Relaxed crystal structures

Pd2In (P63/mmc), relaxed in r2SCAN:
{"group": "P6_3/mmc", "cell": {"a": 4.534, "c": 5.611}, "sites": [["Pd", "2a", 0, 0, 0], ["Pd", "2d", "1/3", "2/3", 0.75], ["In", "2c", "1/3", "2/3", 0.25]]}

Pd3In2 (Pnma), relaxed in r2SCAN:
{"group": "Pnma", "cell": {"a": 7.512, "b": 5.619, "c": 8.632}, "sites": [["Pd", "4c", 0.9128, 0.25, 0.1252], ["Pd", "8d", 0.2448, 0.0027, 0.1229], ["In", "4c", 0.5611, 0.25, 0.0942], ["In", "4c", 0.5944, 0.25, 0.6459]]}
